Relaxed surfaces of HgAsBi (Pmn21)

Miller indices refer to the conventional cell with roughly a = 4.2 Å, b = 8.9 Å, c = 4.4 Å. A slab's termination, or an adsorbate's site, needn't be the most stable one. Unless it was free, the lattice is the bulk crystal's, which may come from another functional.

A (010) slab (4 As, 4 Bi and 4 Hg atoms), relaxed in r2SCAN+rVV10 with the first 4 atoms held:
12
Lattice="4.1388 0 0 0 4.4405 0 0 0 29.3726" pbc="T T F"
Bi 2.069 2.271 13.314
As 0 4.128 13.258
Hg 0 0.031 16.059
Hg 2.069 2.251 16.422
Hg 0 1.388 7.296
Hg 2.069 3.566 7.494
Bi 0 0.087 10.413
As 2.069 1.928 10.459
As 2.069 1.868 19.285
Bi 0 4.427 19.257
As 0 4.105 22.047
Bi 2.069 2.27 22.073

A (101) slab (10 As, 10 Bi and 10 Hg atoms), relaxed in r2SCAN+rVV10 with the first 6 atoms held:
30
Lattice="6.0702 0 0 0 8.8287 0 0 0 26.8183" pbc="T T F"
As 3.233 2.983 13.285
As 0.198 5.846 13.285
Hg 3.484 0.182 13.519
Bi 0.464 2.927 13.533
Bi 3.499 5.902 13.533
Hg 0.449 8.647 13.519
As 3.09 2.971 7.431
As 0.055 5.858 7.431
Hg 3.342 0.183 7.549
Hg 0.307 8.645 7.549
Bi 0.387 2.945 7.598
Bi 3.422 5.883 7.598
Bi 3.373 2.872 10.303
Bi 0.338 5.957 10.303
As 0.081 2.958 10.397
As 3.116 5.871 10.397
Hg 0.298 0.191 10.565
Hg 3.333 8.638 10.565
Hg 0.458 0.21 16.451
Bi 3.505 2.822 16.457
As 0.208 2.962 16.484
As 3.243 5.867 16.484
Bi 0.47 6.007 16.457
Hg 3.493 8.618 16.451
As 3.281 2.923 19.292
Bi 0.579 3.016 19.282
Bi 3.614 5.813 19.282
As 0.246 5.905 19.292
Hg 3.539 0.112 19.457
Hg 0.504 8.717 19.457

A (232) slab (16 As, 16 Bi and 16 Hg atoms), relaxed in r2SCAN+rVV10 with the first 18 atoms held:
48
Lattice="6.0702 0 0 2.3955 19.8566 0 0 0 25.4387" pbc="T T F"
As 2.167 17.302 11.232
As 5.628 4.135 11.268
Hg 5.666 10.45 11.375
Bi 2.859 3.972 11.463
Hg 2.631 10.773 11.541
Bi 5.468 17.238 11.478
As 2.593 6.681 12.578
As 2.38 13.371 12.615
Hg 2.418 19.685 12.721
Bi 5.894 6.617 12.824
Bi 5.681 13.207 12.809
Hg 3.057 0.152 12.887
As 5.415 15.917 13.924
As 2.807 2.75 13.961
Hg 2.844 9.065 14.067
Bi 6.108 2.587 14.155
Hg 5.879 9.388 14.234
Bi 2.646 15.853 14.17
As 2.168 16.115 7.358
Hg 1.319 2.331 7.48
Bi 5.545 16.021 7.62
Hg 4.318 2.658 7.75
Bi 2.461 18.543 8.738
As 2.567 5.356 8.84
Hg 4.136 11.665 8.791
As 5.188 18.537 8.766
Bi 5.963 5.471 8.854
Hg 7.135 11.911 9.01
Bi 2.488 14.804 9.816
Hg 2.939 1.177 10.093
Bi 2.853 7.86 10.079
As 5.218 14.726 10.066
Hg 5.976 1.495 10.24
As 5.59 7.921 10.232
Bi 2.696 12.106 15.16
As 5.44 12.076 15.409
Hg 5.644 18.379 15.434
Bi 3.092 5.218 15.515
As 5.825 5.153 15.472
Hg 2.594 18.641 15.567
Bi 5.795 14.657 16.45
Bi 3.144 1.512 16.6
As 2.412 14.515 16.601
Hg 1.163 7.881 16.712
Hg 4.247 8.257 16.749
As 5.862 1.416 16.755
As 2.837 3.926 17.971
Bi 6.206 3.926 17.953

A (123) slab (16 As, 16 Bi and 16 Hg atoms), relaxed in r2SCAN+rVV10 with the first 20 atoms held:
48
Lattice="10.7142 0 0 -4.0775 11.3947 0 0 0 25.9005" pbc="T T F"
Hg 3.181 5.789 10.806
As 7.366 6.338 10.874
Bi 4.152 0.722 11.217
As 0.731 7.083 11.341
Bi 8.324 1.412 11.65
Hg 5.2 7.733 12.025
Hg 1.582 2.21 12.135
As 5.768 2.759 12.203
Bi -1.524 8.538 12.546
As -0.868 3.504 12.67
Bi 2.647 9.228 12.979
Hg 3.602 4.155 13.354
Hg 6.62 10.026 13.464
As 0.091 10.575 13.532
Bi 7.592 4.959 13.875
As 4.17 11.32 13.999
Bi 1.049 5.649 14.309
Hg 2.003 0.576 14.683
Hg 5.022 6.448 14.793
As -1.508 6.997 14.861
Bi 2.291 0.079 7.313
Bi 6.512 0.612 7.668
Hg -0.201 1.353 8.217
As 4.089 1.811 8.439
Bi 7.252 7.805 8.535
As 8.196 2.447 8.805
Bi 0.755 8.368 8.907
Hg 1.82 3.449 9.329
Hg 4.821 9.183 9.362
As -1.696 9.721 9.435
As 2.461 10.316 9.831
Bi 5.7 4.324 9.942
Bi -0.844 5 10.345
Hg -3.89 11.176 10.751
As 2.618 7.689 15.278
Bi 5.874 1.763 15.424
Bi -0.536 2.271 15.756
Hg 6.939 8.295 16.137
Hg 3.352 3.14 16.207
As 7.72 3.622 16.297
Bi 0.212 9.64 16.283
As 1.059 4.31 16.715
Bi 4.326 10.301 16.657
Hg -2.426 10.786 17.311
As 5.971 0.027 17.549
Hg 5.335 5.208 17.492
As 10.101 0.62 17.963
Hg 3.448 1.472 18.725

A (232) slab (16 As, 16 Bi and 16 Hg atoms), relaxed in r2SCAN+rVV10 with the first 18 atoms held:
48
Lattice="6.0702 0 0 2.3955 19.8566 0 0 0 25.5021" pbc="T T F"
As 2.167 17.302 11.232
As 5.628 4.135 11.268
Hg 5.666 10.45 11.375
Bi 2.859 3.972 11.463
Hg 2.631 10.773 11.541
Bi 5.468 17.238 11.478
As 2.593 6.681 12.578
As 2.38 13.371 12.615
Hg 2.418 19.685 12.721
Bi 5.894 6.617 12.824
Bi 5.681 13.207 12.809
Hg 3.057 0.152 12.887
As 5.415 15.917 13.924
As 2.807 2.75 13.961
Hg 2.844 9.065 14.067
Bi 6.108 2.587 14.155
Hg 5.879 9.388 14.234
Bi 2.646 15.853 14.17
As 2.174 16.111 7.356
Bi 5.552 16.025 7.619
Bi 2.475 18.542 8.745
Hg 4.115 11.653 8.767
As 5.2 18.539 8.781
As 2.564 5.342 8.864
Bi 5.965 5.465 8.858
Hg 7.114 11.91 9.012
Bi 2.488 14.803 9.809
Hg 2.964 1.203 10.066
Bi 2.85 7.838 10.065
As 5.218 14.733 10.069
Hg 5.999 1.525 10.183
As 5.591 7.898 10.215
Bi 2.7 12.085 15.149
As 5.439 12.024 15.387
Hg 5.61 18.411 15.356
Bi 3.089 5.22 15.508
As 5.821 5.154 15.473
Hg 2.584 18.666 15.53
Bi 5.791 14.613 16.443
Bi 3.138 1.505 16.614
As 2.414 14.515 16.614
Hg 1.169 7.888 16.713
Hg 4.254 8.232 16.736
As 5.858 1.414 16.762
As 2.833 3.929 17.969
Bi 6.205 3.923 17.954
Hg 3.916 17.318 18.046
Hg 6.984 17.568 18.013

A (051) slab (14 As, 14 Bi and 14 Hg atoms), relaxed in r2SCAN+rVV10 with the first 18 atoms held:
42
Lattice="4.1388 0 0 0 23.8934 0 0 0 27.9717" pbc="T T F"
Hg 2.069 17.665 12.055
Bi 0 10.481 12.152
Bi 2.069 3.192 12.456
Hg 0 19.863 12.538
As 2.069 12.185 12.891
As 0 4.938 13.09
Hg 2.069 21.792 13.696
Bi 0 14.607 13.793
Bi 2.069 7.318 14.097
Hg 0 0.096 14.179
As 2.069 16.312 14.531
As 0 9.064 14.731
Hg 2.069 2.024 15.337
Bi 0 18.733 15.434
Bi 2.069 11.444 15.737
Hg 0 4.222 15.819
As 2.069 20.438 16.172
As 0 13.19 16.371
Bi 0 21.634 7.233
As 2.069 23.351 7.855
Bi 0 2.167 8.85
Bi 2.069 18.474 9.224
As 2.069 3.819 9.598
As 0 20.258 9.694
Hg 2.069 13.48 9.998
Bi 0 6.253 10.64
Hg 0 15.695 10.702
Bi 2.069 22.828 10.655
As 0 0.705 11.246
As 2.069 7.947 11.422
Hg 2.069 5.887 17.188
Bi 0 23.101 17.195
Bi 2.069 15.663 17.352
Hg 0 7.947 17.687
As 2.069 0.957 17.763
As 0 17.395 17.961
Hg 2.069 9.884 18.533
Bi 2.069 20.01 18.981
Hg 0 11.873 19.27
As 0 21.726 19.623
Hg 2.069 13.933 19.945
Hg 0 16.079 20.734

A (122) slab (12 As, 12 Bi and 12 Hg atoms), relaxed in r2SCAN+rVV10 with the first 14 atoms held:
36
Lattice="9.3934 0 0 -2.0991 9.657 0 0 0 24.5278" pbc="T T F"
As 1.4 7.834 10.143
Hg 0.788 1.344 10.807
Bi 7.318 4.243 11.042
Bi 4.445 7.36 11.353
Hg 3.662 0.616 11.554
As 0.626 4.028 11.666
As 7.147 7.042 11.932
Hg 6.535 0.552 12.596
Bi 3.671 3.45 12.83
Bi 0.798 6.567 13.142
Hg 7.309 9.48 13.343
As 6.373 3.235 13.455
As 3.499 6.249 13.72
Hg 0.788 9.416 14.385
Hg 6.706 2.67 7.038
Bi 5.22 5.838 7.609
Bi 2.371 8.984 7.849
Hg 0.374 2.296 7.91
As 7.813 5.483 8.293
As 4.954 8.482 8.552
Hg 4.323 2.026 8.971
Bi 1.511 5.096 9.292
Bi -1.315 8.018 9.521
Hg 7.313 1.348 9.817
As 4.168 4.561 9.843
Bi 0.029 2.814 14.699
Bi 6.639 6.137 15.058
Hg 3.617 8.775 15.23
As 2.714 2.532 15.303
As -0.111 5.537 15.537
Bi 5.983 2.271 16.132
Hg 6.531 8.926 16.171
Bi 3.129 5.116 16.34
Hg 0.089 8.26 17.04
As 8.495 1.749 17.064
As 5.666 4.791 17.266

A (221) slab (12 As, 12 Bi and 12 Hg atoms), relaxed in r2SCAN+rVV10 with the first 14 atoms held:
36
Lattice="9.7507 0 0 -1.7567 9.6392 0 0 0 24.6156" pbc="T T F"
Bi 4.466 3.701 10.48
Hg 7.829 1.399 10.683
As 0.066 9.102 10.924
As 3.536 6.801 11.18
Hg 7.28 4.233 11.688
Bi 0.893 1.893 11.906
Bi 2.709 9.249 12.207
Hg 6.073 6.947 12.409
As 0.066 5.011 12.65
As 3.536 2.709 12.907
Hg 7.28 0.142 13.414
Bi -0.864 7.441 13.633
Bi 2.709 5.158 13.933
Hg 6.073 2.856 14.135
Hg 7.91 9.394 7.333
As 1.809 7.229 7.592
As 5.279 4.863 8.024
Hg 8.872 2.623 8.13
Bi 2.93 0.116 8.464
Bi 4.42 7.387 8.638
Hg 7.732 5.334 8.83
As 1.781 3.241 9.52
Bi 0.772 5.826 9.773
As 5.267 1.058 9.889
Hg 7.259 8.182 9.995
As 0.064 1.062 14.77
Bi 9.034 3.738 15.133
As 1.917 8.44 15.13
Hg 5.528 5.749 15.253
Bi 2.783 1.431 15.464
Hg 4.423 8.739 15.959
As 8.065 6.815 16.257
As 1.707 4.498 16.469
Bi 7.098 9.277 16.985
Hg 5.759 2.264 17.079
Bi 0.933 6.991 17.276

A (051) slab (14 As, 14 Bi and 14 Hg atoms), relaxed in r2SCAN+rVV10 with the first 20 atoms held:
42
Lattice="4.1388 0 0 0 23.8934 0 0 0 28.6207" pbc="T T F"
As 0 20.579 11.546
Bi 0 6.354 12.249
Hg 2.069 13.539 12.152
Hg 0 15.737 12.635
Bi 2.069 22.959 12.553
As 2.069 8.059 12.988
As 0 0.812 13.187
Hg 2.069 17.665 13.793
Bi 0 10.481 13.89
Bi 2.069 3.192 14.194
Hg 0 19.863 14.276
As 2.069 12.185 14.628
As 0 4.938 14.828
Hg 2.069 21.792 15.434
Bi 0 14.607 15.531
Bi 2.069 7.318 15.834
Hg 0 0.096 15.916
As 2.069 16.312 16.269
As 0 9.064 16.468
Hg 2.069 2.024 17.075
Hg 2.069 1.976 7.579
Hg 0 4.241 7.793
Bi 0 21.851 9.026
Hg 2.069 5.92 9.144
Hg 0 8.037 9.256
As 2.069 23.552 9.679
Hg 2.069 9.813 10.332
Bi 0 2.183 10.633
Hg 0 11.831 10.96
Bi 2.069 18.8 11.059
As 2.069 3.898 11.246
Bi 0 18.842 17.337
Bi 2.069 11.559 17.358
Hg 0 4.285 17.792
As 0 13.317 17.964
As 2.069 20.589 17.999
Bi 0 23.239 18.959
Bi 2.069 15.768 19.104
As 2.069 1.105 19.536
As 0 17.471 19.754
Bi 2.069 20.176 20.804
As 0 21.895 21.411

A (010) slab (8 As, 8 Bi and 8 Hg atoms), relaxed in r2SCAN+rVV10 with the first 12 atoms held:
24
Lattice="6.0702 0 0 0.4264 6.0552 0 0 0 32.1175" pbc="T T F"
Bi 3.072 0.035 13.314
As 3.02 2.815 13.258
Bi 0.251 3.062 13.314
As 6.268 5.842 13.258
Hg 0.022 0.021 16.059
Hg 3.271 3.048 16.059
Hg 3.057 0.021 16.422
Hg 0.236 3.048 16.422
Bi 0.037 0.035 19.167
As 6.055 2.815 19.223
Bi 3.286 3.062 19.167
As 3.233 5.842 19.223
Hg 0.99 0.923 7.257
Hg 3.998 1.077 7.617
Hg 1.355 3.913 7.617
Bi 0.072 0.067 10.424
Bi 3.329 3.103 10.402
As 6.079 2.833 10.486
As 3.253 5.865 10.486
Bi 3.112 0.068 22.039
As 3.033 2.827 21.979
Bi 0.287 3.099 22.039
As 6.291 5.864 21.964
Hg 4.388 4.09 24.774

A (212) slab (14 As, 14 Bi and 14 Hg atoms), relaxed in r2SCAN+rVV10 with the first 15 atoms held:
42
Lattice="6.0702 0 0 2.8219 17.9151 0 0 0 24.4541" pbc="T T F"
As 6.055 2.464 10.518
Bi 3.286 2.367 10.753
As 3.02 5.286 11.002
Bi 6.321 5.3 11.256
Hg 3.271 8.007 11.706
Hg 6.306 8.366 11.768
As 6.055 11.166 12.01
Bi 3.286 11.069 12.245
As 3.02 13.988 12.494
Bi 6.321 14.001 12.748
Hg 3.271 16.709 13.198
Hg 6.306 17.067 13.26
As 3.233 1.953 13.502
Bi 0.464 1.855 13.737
As 6.268 4.774 13.986
Hg 4.65 17.439 7.424
Hg 7.651 17.88 7.617
As 3.015 2.819 7.844
Bi 6.4 3.027 7.814
Bi 3.333 5.576 8.238
As 6.042 5.755 8.284
Hg 6.447 8.537 8.773
Hg 3.41 8.769 8.785
Bi 6.48 11.677 9.24
As 3.072 11.59 9.327
Bi 3.413 14.384 9.676
As 6.088 14.469 9.802
Hg 6.208 17.218 10.279
Hg 3.179 17.537 10.321
Bi 3.515 4.903 14.152
Hg 6.445 7.575 14.713
Hg 3.397 7.919 14.746
Bi 6.392 10.73 14.939
As 2.999 10.687 15.133
Bi 3.376 13.518 15.39
As 6.04 13.481 15.593
Hg 6.386 16.341 16.178
Hg 3.338 16.609 16.228
Bi 3.554 1.701 16.369
As 6.284 1.65 16.558
Bi 6.64 4.414 16.799
As 3.26 4.409 16.915
